Relaxed point defects in V2Ge2N (P63/mmc)

Each is one defect in a periodic cell, named by the atoms that it adds and removes. Nearby atoms may have rearranged, and its site needn't be the most stable one. Unless it was free, the lattice is the bulk crystal's, which may come from another functional.

One Ge vacancy (Ge35N18V36, net moment 0.9 μB), relaxed in r2SCAN:
89
Lattice="-9.0561 0 0 4.528 -7.8428 0 0 0 16.5409" pbc="T T T"
N -3.016 -5.227 0.019
N 0 -5.226 0.001
N 3.016 -5.227 0.019
N -4.528 -2.611 0.001
N -1.507 -2.616 0.001
N 1.507 -2.616 0.001
N -6.034 -0.002 0.001
N -3.022 -0.002 0.001
N 0 -0.003 0.019
V 0 -3.486 1.047
V -4.528 -0.871 1.044
V -4.528 -6.1 1.071
V -1.503 -6.1 1.051
V 1.503 -6.1 1.051
V -6.04 -3.48 1.051
V -3.016 -3.48 1.051
V -7.543 -0.877 1.051
V -1.513 -0.877 1.051
Ge -3.01 -6.976 2.932
Ge 0 -6.971 2.929
Ge 3.01 -6.976 2.932
Ge -1.506 -4.355 2.929
Ge 1.506 -4.355 2.929
Ge -4.528 -4.347 2.932
Ge -6.038 -1.743 2.929
Ge -3.018 -1.743 2.929
Ge 0 -1.747 2.929
Ge -3.002 -6.981 5.35
Ge 0 -6.978 5.35
Ge 3.002 -6.981 5.35
Ge -1.499 -4.351 5.351
Ge 1.499 -4.351 5.351
Ge -4.528 -4.338 5.35
Ge 0 -1.755 5.351
Ge -6.032 -1.74 5.35
Ge -3.024 -1.74 5.35
V -4.528 -6.1 7.197
V -1.484 -6.091 7.221
V 1.484 -6.091 7.221
V -6.057 -3.468 7.221
V -2.999 -3.468 7.221
V 0 -3.486 7.233
V -7.542 -0.898 7.221
V -4.528 -0.871 7.247
V -1.514 -0.898 7.221
N -4.528 -7.838 8.248
N -6.033 -5.231 8.248
N -3.023 -5.231 8.248
N 0 -5.211 8.291
N -4.528 -2.596 8.272
N -1.494 -2.623 8.291
N 1.494 -2.623 8.291
N -6.022 -0.009 8.272
N -3.034 -0.009 8.272
V -2.984 -6.991 9.219
V 2.984 -6.991 9.219
V -4.528 -4.317 9.219
V 0 -6.945 9.322
V -1.544 -4.377 9.345
V 1.544 -4.377 9.345
V -6.06 -1.756 9.322
V -2.996 -1.756 9.322
V 0 -1.703 9.345
Ge -1.648 -6.146 11.187
Ge 1.648 -6.146 11.187
Ge -5.928 -3.582 11.187
Ge -3.128 -3.582 11.187
Ge 0 -3.486 11.185
Ge -4.528 -0.871 11.186
Ge -7.576 -0.729 11.187
Ge -1.48 -0.729 11.187
Ge -4.528 -6.1 13.45
Ge -1.554 -6.109 13.612
Ge 1.554 -6.109 13.612
Ge -6.007 -3.52 13.612
Ge -3.049 -3.52 13.612
Ge 0 -3.486 13.604
Ge -4.528 -0.871 13.609
Ge -7.561 -0.828 13.612
Ge -1.495 -0.828 13.612
V -3.033 -6.963 15.536
V 0 -6.963 15.496
V 3.033 -6.963 15.536
V -4.528 -4.373 15.536
V -1.516 -4.361 15.49
V 1.516 -4.361 15.49
V -6.045 -1.747 15.496
V -3.012 -1.747 15.496
V 0 -1.735 15.49
